Relaxed point defects in Ti6Ga2O (Fm-3m)

Each is one defect in a periodic cell, named by the atoms that it adds and removes. Nearby atoms may have rearranged, and its site needn't be the most stable one. Unless it was free, the lattice is the bulk crystal's, which may come from another functional.

One interstitial H atom (Ga8HO4Ti24), relaxed in r2SCAN with the lattice free:
37
Lattice="0 0 -8.0946 8.0946 0 0 0 -8.0946 0" pbc="T T T"
Ti 4.04 -6.158 -8.089
Ti 8.087 -6.003 -8.089
Ti 1.941 -4.059 -8.089
O 4.04 -4.059 -8.089
Ti 6.139 -4.059 -8.089
Ti 8.087 -2.115 -8.089
Ti 4.04 -1.96 -8.089
Ti 2.096 -0.012 -8.089
Ti 5.984 -0.012 -8.089
O 8.087 -0.012 -8.089
Ga 2.017 -6.082 -6.066
Ga 6.063 -6.082 -6.066
Ti 8.087 -4.059 -6.145
Ga 2.017 -2.036 -6.066
Ga 6.063 -2.036 -6.066
Ti 4.04 -0.012 -6.145
Ti 4.04 -4.059 -5.991
Ti 8.087 -0.012 -6.01
Ti 8.087 -6.139 -4.042
Ti 4.04 -6.003 -4.042
Ti 2.096 -4.059 -4.042
Ti 5.984 -4.059 -4.042
O 8.087 -4.059 -4.042
Ti 4.04 -2.115 -4.042
Ti 8.087 -1.979 -4.042
Ti 1.96 -0.012 -4.042
O 4.04 -0.012 -4.042
Ti 6.12 -0.012 -4.042
H 8.087 -0.012 -4.042
Ti 4.04 -4.059 -2.094
Ti 8.087 -0.012 -2.075
Ga 2.017 -6.082 -2.018
Ga 6.063 -6.082 -2.018
Ga 2.017 -2.036 -2.018
Ga 6.063 -2.036 -2.018
Ti 8.087 -4.059 -1.939
Ti 4.04 -0.012 -1.939

One O vacancy (Ga12O5Ti36, charge -2), relaxed in r2SCAN:
53
Lattice="8.0907 -4.0454 4.0454 8.0907 4.0454 -4.0454 4.0454 8.0907 4.0454" pbc="T T T"
Ga 6.083 2.034 -2.022
Ga 10.103 2.026 -2.008
Ga 10.108 6.047 -2.016
Ti 8.104 4.015 -1.906
O 8.091 0 -0.001
Ti 10.195 -0.008 0.01
Ti 4.036 1.93 0.022
Ti 12.16 1.913 0.019
O 4.051 4.041 0.012
Ti 6.148 4.037 0.043
O 12.138 4.031 -0.016
Ti 14.244 4.022 0.011
Ti 8.071 5.993 0.018
Ti 12.122 6.151 0.014
Ti 10.188 8.114 -0.005
Ti 12.152 10.144 -0.02
Ti 8.095 2.088 0.084
Ti 10.04 4.051 0.058
Ti 4.025 -0.031 1.943
Ti 12.171 -0.048 1.948
Ti 16.211 4.01 1.922
Ti 12.14 8.11 1.921
Ga 6.058 2.017 2.041
Ga 10.123 2.004 2.029
Ga 14.174 2 2.027
Ti 8.087 4.053 1.962
Ga 6.055 6.09 2.017
Ga 10.106 6.086 2.015
Ga 14.171 6.074 2.002
Ti 8.089 -0.021 2.123
Ti 12.142 4.038 2.082
Ti 4.018 4.08 2.121
Ti 8.057 8.139 2.096
Ti 16.204 8.12 2.1
Ti 10.041 -0.023 4.049
Ti 8.107 1.939 4.029
Ti 12.157 2.098 4.026
Ti 10.189 4.039 3.985
Ti 5.985 4.067 4.033
Ti 14.081 4.053 4.001
O 16.178 4.05 4.031
Ti 12.134 6.002 3.959
Ti 8.069 6.176 4.025
Ti 16.192 6.161 4.022
Ti 10.033 8.098 4.033
Ti 18.231 8.097 4.038
Ti 8.076 -2.057 4.064
O 8.091 4.059 4.059
Ti 6.043 8.083 4.052
Ti 12.125 4.074 5.951
Ga 10.121 2.043 6.059
Ga 10.127 6.063 6.052
Ga 14.145 6.056 6.066

One O vacancy (Ga26O12Ti78), relaxed in r2SCAN:
116
Lattice="12.1361 0 -4.0454 4.0454 -12.1361 0 0 4.0454 -12.1361" pbc="T T T"
Ti 12.145 -8.092 -14.243
Ga 10.113 -6.073 -14.159
Ga 14.16 -6.066 -14.16
Ga 10.114 -2.026 -14.165
Ti 12.139 0.008 -14.247
Ga 10.113 2.021 -14.159
Ti 12.135 -4.053 -14.086
Ti 8.089 -0.001 -14.084
Ti 6.102 -8.088 -12.14
Ti 10.035 -8.089 -12.134
O 12.144 -8.092 -12.141
Ti 14.251 -8.089 -12.144
Ti 8.081 -6.155 -12.135
Ti 4.049 -6.038 -12.137
Ti 12.144 -5.989 -12.137
Ti 5.98 -4.052 -12.135
O 8.088 -4.048 -12.137
Ti 10.199 -4.049 -12.136
Ti 14.079 -4.048 -12.139
Ti 4.042 -2.101 -12.137
Ti 12.133 -2.107 -12.142
Ti 8.099 -1.939 -12.137
Ti 1.933 0.007 -12.136
O 4.041 0.009 -12.136
Ti 6.153 0.005 -12.138
Ti 10.035 0.001 -12.14
O 12.137 0.004 -12.146
Ti 8.093 1.942 -12.139
Ti 4.042 2.117 -12.134
Ti 12.139 2.113 -12.144
Ti 8.088 -8.086 -10.195
Ti 4.05 -4.048 -10.199
Ti 12.142 -4.042 -10.192
Ti 8.096 0.005 -10.194
Ti 4.045 -8.091 -10.086
Ga 6.071 -6.067 -10.112
Ga 10.118 -6.068 -10.114
Ga 14.161 -6.071 -10.108
Ga 2.021 -2.027 -10.117
Ga 6.069 -2.017 -10.116
Ga 10.115 -2.026 -10.115
Ga 2.023 2.027 -10.114
Ga 6.073 2.023 -10.113
Ga 10.117 2.025 -10.113
Ti 12.14 -8.095 -10.035
Ti 8.088 -4.047 -10.038
Ti 4.042 0.003 -10.04
Ti 12.132 -0.002 -10.043
Ti 12.142 -10.035 -8.088
Ti 5.979 -8.088 -8.095
O 8.085 -8.089 -8.094
Ti 10.197 -8.095 -8.09
Ti 14.078 -8.092 -8.084
Ti 4.043 -6.157 -8.096
Ti 12.133 -6.155 -8.088
Ti 8.095 -5.985 -8.089
O 4.044 -4.048 -8.096
Ti 6.146 -4.045 -8.089
Ti 10.035 -4.046 -8.093
O 12.137 -4.044 -8.086
Ti 8.086 -2.106 -8.093
Ti 4.048 -1.936 -8.094
Ti 12.138 -1.935 -8.086
Ti 2.103 0.001 -8.098
Ti 5.985 0.004 -8.092
O 8.096 -0.002 -8.089
Ti 10.203 -0.003 -8.087
Ti 4.039 1.944 -8.094
Ga 6.064 -10.116 -6.069
Ga 10.108 -10.115 -6.069
Ga 14.158 -10.118 -6.068
Ti 4.049 -8.089 -6.14
Ti 12.139 -8.095 -6.142
Ga 6.066 -6.066 -6.067
Ga 10.112 -6.074 -6.066
Ga 14.16 -6.064 -6.065
Ti 8.093 -4.044 -6.144
Ga 2.02 -2.021 -6.074
Ga 6.063 -2.023 -6.068
Ga 10.111 -2.024 -6.07
Ti 4.041 0.003 -6.147
Ti 12.136 0 -6.096
Ti 8.085 -8.096 -5.989
Ti 4.039 -4.049 -5.99
Ti 12.131 -4.043 -5.983
Ti 8.093 -0.005 -5.987
Ti 4.042 -10.205 -4.038
Ti 12.139 -10.208 -4.048
Ti 8.088 -10.033 -4.043
O 4.044 -8.096 -4.036
Ti 6.146 -8.092 -4.042
Ti 10.029 -8.097 -4.044
O 12.14 -8.1 -4.046
Ti 14.248 -8.099 -4.046
Ti 8.082 -6.153 -4.045
Ti 4.048 -5.984 -4.04
Ti 12.139 -5.991 -4.045
Ti 2.102 -4.043 -4.043
Ti 5.982 -4.042 -4.046
O 8.093 -4.043 -4.045
Ti 10.201 -4.039 -4.047
Ti 4.037 -2.102 -4.045
Ti 12.132 -2.054 -4.045
Ti 8.1 -1.936 -4.047
Ti 1.931 -0.002 -4.039
O 4.037 0 -4.041
Ti 6.147 -0.002 -4.048
Ti 10.079 -0.004 -4.042
Ti 8.093 -8.09 -2.099
Ti 4.046 -4.038 -2.096
Ga 6.068 -10.112 -2.023
Ga 6.067 -6.066 -2.017
Ga 2.021 -2.025 -2.022
Ga 6.068 -2.018 -2.023
Ti 4.042 -8.1 -1.935
Ti 4.036 0.001 -1.939

One O vacancy (Ga12O5Ti36), relaxed in HSE06:
53
Lattice="8.0907 -4.0454 4.0454 8.0907 4.0454 -4.0454 4.0454 8.0907 4.0454" pbc="T T T"
Ti 8.101 4.046 -1.972
Ga 10.121 6.069 -2.023
Ti 14.099 0.002 -0.001
Ti 4.044 1.93 -0.003
Ti 12.142 1.932 -0.006
Ti 8.096 2.113 0.012
O 4.048 4.043 -0.003
Ti 6.154 4.037 -0.007
Ti 10.03 4.047 -0.006
O 12.138 4.043 -0.003
Ti 14.246 4.039 0.002
Ti 8.075 5.974 -0.02
Ti 12.133 6.158 0.004
O 8.094 8.09 -0.001
Ti 10.199 8.093 0.006
Ti 12.148 10.057 -0.006
Ti 4.045 -0.006 1.93
Ti 12.143 -0.005 1.929
Ti 8.088 4.039 1.928
Ti 16.203 4.028 1.929
Ti 12.141 8.076 1.929
Ga 6.072 2.023 2.024
Ga 10.114 2.024 2.023
Ga 14.155 2.024 2.023
Ga 6.076 6.064 2.018
Ga 10.117 6.063 2.019
Ga 14.159 6.065 2.018
Ga 10.112 10.11 2.022
Ga 14.167 10.11 2.023
Ti 8.09 0.012 2.113
Ti 12.142 4.05 2.113
Ti 4.029 4.061 2.113
Ti 8.089 8.092 2.112
Ti 16.186 8.095 2.111
Ti 8.085 -1.969 4.047
Ti 10.033 -0.006 4.036
Ti 8.098 1.93 4.037
Ti 5.985 4.048 4.04
O 8.093 4.045 4.044
Ti 10.2 4.04 4.048
Ti 14.078 4.05 4.049
Ti 12.136 5.976 4.03
Ti 8.089 6.156 4.046
Ti 16.188 6.158 4.045
Ti 6.135 8.086 4.043
Ti 10.033 8.094 4.04
O 12.138 8.09 4.044
Ti 14.244 8.085 4.047
Ti 12.157 2.113 4.061
Ti 12.131 4.043 6.014
Ga 10.111 2.019 6.064
Ga 10.11 6.069 6.064
Ga 14.165 6.069 6.065

One O vacancy (Ga12O5Ti36, charge -2), loosely relaxed in HSE06:
53
Lattice="8.0907 -4.0454 4.0454 8.0907 4.0454 -4.0454 4.0454 8.0907 4.0454" pbc="T T T"
Ga 6.087 2.034 -2.014
Ga 10.102 2.03 -2.006
Ga 10.105 6.043 -2.008
Ti 8.104 4.016 -1.87
Ti 2.022 -0.006 0.009
Ti 5.982 0.01 -0.01
O 8.092 0 0
Ti 4.032 1.924 0.015
Ti 12.161 1.912 0.023
O 4.047 4.04 0.011
Ti 6.145 4.039 0.047
O 12.144 4.036 -0.014
Ti 14.252 4.023 0.013
Ti 8.074 5.984 0.026
Ti 12.122 6.166 0.02
Ti 10.194 8.117 0.001
Ti 12.152 10.117 -0.025
Ti 8.096 2.094 0.093
Ti 10.043 4.052 0.064
Ti 4.026 -0.027 1.937
Ti 12.169 -0.047 1.941
Ti 16.22 4.011 1.92
Ti 12.14 8.108 1.921
Ga 6.056 2.016 2.041
Ga 10.12 2.001 2.03
Ga 14.181 1.997 2.029
Ti 8.082 4.049 1.955
Ga 6.048 6.093 2.014
Ga 10.109 6.088 2.014
Ga 14.173 6.074 2.003
Ti 8.089 -0.018 2.124
Ti 12.146 4.04 2.089
Ti 4.009 4.079 2.123
Ti 8.059 8.137 2.102
Ti 16.202 8.117 2.106
Ti 10.035 -0.028 4.043
Ti 8.107 1.924 4.024
Ti 12.156 2.105 4.017
Ti 10.185 4.038 3.979
O 16.182 4.049 4.032
Ti 5.976 4.067 4.031
Ti 14.084 4.051 3.996
Ti 12.133 5.996 3.952
Ti 8.068 6.177 4.02
Ti 16.197 6.166 4.029
Ti 18.207 8.096 4.034
Ti 8.077 -2.025 4.069
O 8.084 4.053 4.058
Ti 14.247 8.079 4.054
Ti 12.124 4.075 5.913
Ga 10.124 2.046 6.051
Ga 10.126 6.061 6.05
Ga 14.142 6.055 6.058

One Ga vacancy (Ga15O8Ti48, net moment 3 μB), relaxed in r2SCAN:
71
Lattice="8.0907 0 -8.0907 -8.0907 -8.0907 0 0 8.0907 -8.0907" pbc="T T T"
O 0.004 0.015 -16.167
Ti 0.002 0.028 -14.058
Ti 2.057 2.061 -14.119
Ti 4.039 4.043 -14.088
Ga 6.061 6.067 -14.148
Ti 0.007 -1.939 -12.129
Ti -1.959 -0.004 -12.13
Ti 1.99 -0.017 -12.129
Ti 0.033 1.972 -12.101
Ti 4.037 2.119 -12.136
Ti 6.013 4.065 -12.123
Ti 3.919 5.938 -12.14
O 4.039 8.021 -12.142
Ti -0.016 -0.012 -10.195
Ti 3.929 4.049 -10.216
Ga -2.053 -2.029 -10.119
Ga 2.038 -2.015 -10.109
Ga -2.018 2.02 -10.126
Ga 2.019 1.989 -10.115
Ga 6.06 2.043 -10.111
Ti 0.084 4.057 -10.096
Ga 2.011 6.103 -10.077
Ti 0.014 -4.034 -10.043
Ti -4.067 0.009 -10.037
Ti 4.057 0.003 -10.022
Ti -0.006 -5.959 -8.068
Ti -1.957 -4.036 -8.082
Ti 1.984 -4.043 -8.114
Ti -0.015 -2.111 -8.1
Ti 4.065 -1.957 -8.089
Ti -4.06 -1.943 -8.08
Ti -2.09 -0.009 -8.097
O 0.018 -0.008 -8.094
Ti 2.109 -0.007 -8.097
Ti 5.996 0.018 -8.072
Ti -4.022 1.965 -8.074
Ti 4.041 1.961 -8.093
Ti -0.011 2.095 -8.115
Ti -1.895 4.05 -8.115
Ti 1.937 4.04 -8.075
O -3.992 4.051 -8.104
O 4.041 4.054 -8.116
Ti 0.009 6.002 -8.088
Ti -5.992 0.048 -8.049
Ti 4.03 0 -6.153
Ga -2.023 -6.06 -6.055
Ti 0.042 -4.016 -6.101
Ga -6.063 -2.006 -6.065
Ga -2.016 -2.032 -6.061
Ga 2.017 -2.028 -6.106
Ti -4.027 0.011 -6.123
Ga -2.01 2.033 -6.061
Ga 2.016 2.015 -6.075
Ti 0.011 4.053 -6.129
Ti -4.06 -4.044 -5.993
Ti -0.007 -0.021 -5.995
O -0.072 -4.067 -4.059
Ti -4.048 -2.073 -4.053
Ti 1.936 0.012 -4.051
Ti -4.058 -6.038 -4.047
Ti -2.148 -4.052 -4.048
O -8.072 -4.033 -4.043
Ti -5.972 -4.035 -4.039
Ti 0.086 -2.004 -4.031
O -3.986 0.026 -4.022
Ti -1.894 -0.015 -4.04
Ti -0.003 1.967 -4.039
Ti -4.054 -4.057 -2.112
Ti 0.007 0.008 -2.087
Ga -6.065 -6.068 -2.016
Ga -1.999 -2.029 -2.03

One interstitial Ti atom (Ga26O13Ti79, charge +2), relaxed in r2SCAN:
118
Lattice="12.1361 0 -4.0454 4.0454 -12.1361 0 0 4.0454 -12.1361" pbc="T T T"
Ti 12.127 -8.104 -14.245
Ga 10.138 -6.078 -14.167
Ga 14.079 -6.068 -14.249
Ti 12.143 0.021 -14.234
Ga 10.12 2.027 -14.176
Ti 12.127 -4.025 -14.085
Ga 10.14 -2.004 -14.138
Ti 8.114 0.013 -14.065
Ti 6.151 -8.126 -12.215
Ti 8.129 -6.16 -12.21
Ti 4.031 -5.986 -12.165
Ti 5.995 -4.031 -12.183
O 8.108 -4.034 -12.158
Ti 14.156 -8.23 -12.132
Ti 10.019 -8.106 -12.143
O 12.087 -8.085 -12.13
Ti 12.189 -5.995 -12.137
Ti 10.219 -4.071 -12.139
Ti 14.035 -3.966 -12.112
Ti 4.032 -2.098 -12.144
Ti 12.126 -2.076 -12.126
Ti 8.13 -1.925 -12.142
Ti 1.93 0.007 -12.138
O 4.041 0.001 -12.147
Ti 6.153 0.007 -12.148
Ti 10.04 0.048 -12.125
O 12.139 0.027 -12.13
Ti 8.077 1.944 -12.129
Ti 4.051 2.101 -12.14
Ti 12.169 2.129 -12.13
Ga 6.184 -6.163 -10.398
Ti 8.092 -8.097 -10.203
Ti 4.078 -4.071 -10.18
Ti 12.102 -4.034 -10.174
Ga 6.073 -1.948 -10.194
Ti 8.107 0.023 -10.194
Ga 10.105 -6.075 -10.124
Ti 8.114 -4.036 -10.078
Ga 2.019 -2.019 -10.115
Ga 10.121 -2.009 -10.126
Ga 2.021 2.035 -10.127
Ga 6.058 2.011 -10.106
Ga 10.115 2.033 -10.087
Ti 4.041 -8.066 -10.045
Ti 12.104 -8.104 -10.019
Ga 14.071 -6.065 -10.022
Ti 4.029 0.008 -10.049
Ti 12.133 0.007 -10.025
Ti 12.122 -10.021 -8.08
Ti 6.018 -8.108 -8.084
O 8.102 -8.122 -8.075
Ti 10.193 -8.098 -8.074
Ti 14.062 -8.091 -8.078
Ti 3.482 -6.245 -8.095
Ti 12.102 -6.144 -8.075
Ti 8.093 -6.028 -8.087
Ti 5.54 -5.578 -8.075
O 4.074 -4.064 -8.087
Ti 9.992 -4.081 -8.082
O 12.1 -4.036 -8.076
Ti 6.312 -3.547 -8.106
Ti 8.211 -2.016 -8.095
Ti 3.984 -1.917 -8.083
Ti 12.112 -1.934 -8.089
Ti 2.099 0.015 -8.082
Ti 5.982 -0.049 -8.088
O 8.081 0.046 -8.087
Ti 10.199 0.032 -8.089
Ti 4.058 1.918 -8.085
Ti 12.127 0.005 -6.151
Ga 10.11 -10.118 -6.065
Ga 14.15 -10.105 -6.068
Ti 12.13 -8.087 -6.144
Ti 4.043 -8.048 -6.121
Ga 14.138 -6.056 -6.062
Ti 8.084 -4.04 -6.108
Ga 10.114 -2.017 -6.055
Ti 4.037 0.015 -6.133
Ga 6.066 -10.103 -6.039
Ti 8.092 -8.102 -5.952
Ga 10.1 -6.071 -6.041
Ti 4.073 -4.078 -5.992
Ti 12.12 -4.047 -5.985
Ga 2.014 -2.015 -6.048
Ga 6.067 -1.964 -5.999
Ti 8.094 0.015 -5.983
Ga 6.193 -6.173 -5.758
Ti 12.122 -10.189 -4.05
O 12.139 -8.084 -4.055
Ti 14.233 -8.076 -4.052
Ti 12.14 -2.092 -4.052
Ti 10.024 -0.004 -4.057
O 12.123 0.002 -4.054
Ti 4.052 -10.182 -4.043
Ti 8.117 -10.045 -4.023
O 4.038 -8.085 -4.028
Ti 10.045 -8.1 -4.037
Ti 4.026 -5.975 -3.999
Ti 12.135 -5.981 -4.031
Ti 2.073 -4.036 -4.034
Ti 5.997 -4.033 -3.992
O 8.106 -4.035 -4.013
Ti 10.197 -4.039 -4.037
Ti 4.037 -2.116 -4.036
Ti 8.094 -1.936 -4.042
Ti 1.933 -0.006 -4.035
O 4.036 -0.014 -4.043
Ti 6.145 0.002 -4.046
Ti 6.155 -8.123 -3.944
Ti 8.137 -6.143 -3.949
Ti 8.145 -8.113 -2.09
Ti 4.034 -4.041 -2.093
Ga 6.072 -10.129 -2.025
Ga 6.073 -6.059 -2.003
Ga 2.007 -2.034 -2.032
Ga 6.068 -2.023 -2.018
Ti 4.062 -0.032 -1.964
Ti 4.03 -8.088 -1.94

One interstitial Ti atom (Ga12O6Ti37, charge +4), loosely relaxed in HSE06:
55
Lattice="8.0907 -4.0454 4.0454 8.0907 4.0454 -4.0454 4.0454 8.0907 4.0454" pbc="T T T"
Ga 6.035 1.992 -1.967
Ga 10.153 6.084 -2.015
Ti 8.151 3.958 -1.945
Ga 10.256 1.908 -1.523
Ti 2.214 0.423 -0.081
Ti 8.132 5.983 -0.068
Ti 11.533 10.022 -0.122
Ti 14.039 0.032 0.04
Ti 4.166 1.992 0.045
Ti 6.182 4.013 0.006
O 12.151 4.045 0
Ti 14.234 4.008 -0.023
O 4.053 4.079 0.026
Ti 10.057 4.067 0.033
Ti 12.201 6.156 -0.015
Ti 10.105 7.931 -0.037
Ti 10.209 -0.078 0.106
Ti 12.226 1.946 0.135
Ti 8.085 2.063 0.059
Ga 6.177 6.029 1.844
Ti 3.993 -0.112 1.943
Ti 8.115 4.01 1.908
Ti 16.171 4.025 1.897
Ti 12.212 8.201 1.869
Ti 12.177 -0.048 1.998
Ga 6.073 1.993 2.012
Ga 10.129 2.006 2.033
Ga 10.145 6.077 2.001
Ga 14.167 6.08 2.005
Ti 8.114 8.142 2.046
Ti 8.096 -0.019 2.108
Ga 14.199 2.011 2.052
Ti 4.057 4.092 2.106
Ti 12.166 4.056 2.099
Ti 16.101 8.16 2.077
Ti 8.118 6.105 3.947
Ti 10.028 -0.065 4.026
Ti 8.103 1.92 3.987
Ti 12.149 2.121 4.015
Ti 6.082 3.983 3.958
O 8.139 4.018 4.013
Ti 10.216 4.046 4.008
Ti 14.088 4.088 4.011
O 16.158 4.06 3.996
Ti 12.123 6.018 3.987
O 4.113 8.012 4.04
O 12.137 8.071 4.017
Ti 8.057 -1.965 4.084
Ti 16.249 6.154 4.05
Ti 10.02 8.026 4.052
Ti 5.585 6.437 4.288
Ga 10.011 2.015 5.919
Ti 12.204 3.973 5.996
Ga 14.166 6.103 6.005
Ga 10.122 6.039 6.065

One interstitial Ti atom (Ga12O6Ti37, charge +2), loosely relaxed in HSE06:
55
Lattice="8.0907 -4.0454 4.0454 8.0907 4.0454 -4.0454 4.0454 8.0907 4.0454" pbc="T T T"
Ga 10.152 6.108 -1.984
Ga 6.016 1.982 -1.94
Ti 8.152 3.941 -1.947
Ga 10.261 1.904 -1.703
Ti 8.151 5.969 -0.075
Ti 11.495 10.005 -0.064
Ti 2.219 0.483 -0.009
Ti 4.15 1.998 0.047
Ti 6.168 3.986 -0.024
Ti 10.061 4.038 0.028
Ti 14.236 4.029 -0.016
O 4.054 4.081 0.036
O 12.149 4.063 0.015
Ti 12.198 6.18 0.012
Ti 10.1 7.923 0.014
Ti 14.066 0.077 0.065
Ti 12.207 1.948 0.082
Ti 8.103 2.063 0.051
Ga 6.218 5.981 1.779
Ti 8.123 4.002 1.916
Ti 16.19 4.025 1.911
Ti 12.183 8.153 1.896
Ti 4.049 -0.068 1.966
Ti 12.168 -0.045 1.985
Ga 6.081 2.008 2.021
Ga 10.133 1.996 2.022
Ga 14.19 2.02 2.049
Ga 10.122 6.059 2.018
Ga 14.181 6.076 2.017
Ti 8.095 -0.026 2.105
Ti 4.052 4.109 2.141
Ti 12.149 4.056 2.111
Ti 8.087 8.122 2.086
Ti 16.184 8.111 2.097
Ti 10.043 -0.096 4.016
Ti 8.13 1.908 3.989
Ti 12.145 2.121 4.016
Ti 6.074 4.016 4.023
O 8.134 4.008 4.03
Ti 10.204 4.027 3.99
O 16.154 4.043 4.012
Ti 14.094 4.075 4.009
Ti 12.129 5.998 3.989
Ti 8.078 6.102 4.017
Ti 16.27 6.141 4.044
Ti 10.022 8.029 4.045
O 4.105 8.052 4.034
O 12.145 8.066 4.028
Ti 8.03 -1.948 4.073
Ti 5.518 6.506 4.1
Ti 14.27 8.032 4.1
Ga 10.03 2.002 5.922
Ti 12.175 3.997 5.975
Ga 14.175 6.103 5.985
Ga 10.12 6.038 6.06

One Ga vacancy (Ga25O13Ti78, charge -3), relaxed in r2SCAN:
116
Lattice="12.1361 0 -4.0454 4.0454 -12.1361 0 0 4.0454 -12.1361" pbc="T T T"
Ti 12.135 -8.077 -14.244
Ga 10.101 -6.069 -14.163
Ga 14.187 -6.061 -14.163
Ga 10.103 -2.024 -14.161
Ti 12.132 0.014 -14.239
Ga 10.108 2.028 -14.157
Ti 12.127 -4.053 -14.082
Ti 8.079 -0.008 -14.079
Ti 6.171 -8.111 -12.163
Ti 10.029 -8.103 -12.162
Ti 8.104 -6.172 -12.17
Ti 4.013 -5.953 -12.164
Ti 5.95 -4.018 -12.164
Ti 4.013 -2.095 -12.155
Ti 4.057 2.098 -12.156
O 12.124 -8.086 -12.14
Ti 14.219 -8.104 -12.121
O 4.073 -8.049 -12.106
Ti 12.129 -5.976 -12.139
O 8.045 -4.076 -12.107
Ti 10.172 -4.038 -12.148
Ti 14.078 -4.038 -12.131
Ti 12.123 -2.113 -12.141
Ti 8.091 -1.952 -12.145
Ti 1.926 0.014 -12.132
O 4.035 0.002 -12.14
Ti 6.145 -0.011 -12.136
Ti 10.016 -0.005 -12.134
O 12.126 -0.009 -12.138
Ti 8.075 1.937 -12.139
Ti 12.112 2.095 -12.123
Ti 8.114 -8.11 -10.217
Ti 4.009 -4.015 -10.219
Ti 12.123 -4.046 -10.198
Ti 8.077 -0.007 -10.196
Ga 10.061 -6.063 -10.118
Ga 14.147 -6.07 -10.121
Ga 6.058 -2.06 -10.116
Ga 2.013 -2.023 -10.118
Ga 10.103 -2.027 -10.11
Ga 6.053 2.024 -10.12
Ga 10.095 2.02 -10.111
Ga 2.014 2.068 -10.117
Ti 4.006 -8.114 -10.012
Ti 12.111 -8.084 -10.037
Ti 8.104 -4.018 -10.012
Ti 4.032 0 -10.034
Ti 12.127 -0.002 -10.036
Ti 12.122 -10.021 -8.097
Ti 5.951 -8.114 -8.07
O 8.045 -8.051 -8.127
Ti 10.172 -8.094 -8.087
Ti 14.059 -8.085 -8.099
Ti 4.006 -6.173 -8.07
Ti 12.113 -6.148 -8.101
Ti 8.114 -5.954 -8.065
O 4.069 -4.074 -8.129
Ti 6.168 -4.011 -8.062
Ti 10.034 -4.021 -8.074
O 12.135 -4.04 -8.094
Ti 8.096 -2.088 -8.072
Ti 4.031 -1.947 -8.091
Ti 12.138 -1.933 -8.091
Ti 2.098 0.008 -8.103
Ti 5.971 -0.001 -8.102
O 8.079 0.014 -8.092
Ti 10.19 0.004 -8.09
Ti 4.041 1.955 -8.091
Ti 12.122 -8.082 -6.154
Ti 4.038 0.009 -6.161
Ga 6.055 -10.111 -6.074
Ga 10.098 -10.105 -6.075
Ga 14.152 -10.106 -6.069
Ti 4.023 -8.102 -6.141
Ga 6.06 -6.065 -6.115
Ga 10.101 -6.061 -6.071
Ga 14.142 -6.057 -6.079
Ti 8.104 -4.022 -6.133
Ga 2.015 -2.021 -6.08
Ga 6.064 -2.021 -6.074
Ga 10.115 -2.007 -6.061
Ti 12.128 0.004 -6.135
Ti 8.082 -8.099 -6.005
Ti 4.029 -4.04 -6.009
Ti 12.129 -4.042 -5.989
Ti 8.081 0.009 -5.989
O 4.035 -8.089 -4.051
Ti 6.144 -8.087 -4.05
Ti 14.215 -8.071 -4.065
Ti 8.072 -6.153 -4.052
Ti 4.043 -5.98 -4.061
Ti 2.101 -4.046 -4.057
Ti 5.975 -4.048 -4.059
Ti 4.035 -2.108 -4.056
Ti 12.121 -2.085 -4.051
O 4.037 0.003 -4.065
Ti 6.145 0.006 -4.051
Ti 10.038 0.004 -4.051
Ti 4.038 -10.198 -4.04
Ti 12.128 -10.194 -4.045
Ti 8.074 -10.022 -4.047
Ti 10.012 -8.088 -4.049
O 12.113 -8.087 -4.05
Ti 12.129 -5.977 -4.044
O 8.083 -4.043 -4.038
Ti 10.193 -4.04 -4.043
Ti 8.09 -1.933 -4.043
Ti 1.929 0.007 -4.044
Ti 8.086 -8.077 -2.094
Ti 4.04 -4.045 -2.111
Ga 6.059 -10.108 -1.986
Ti 4.013 -8.072 -1.96
Ga 6.054 -6.071 -2.026
Ga 2.019 -2.018 -2.022
Ga 6.066 -2.026 -2.034
Ti 4.049 -0.018 -1.968
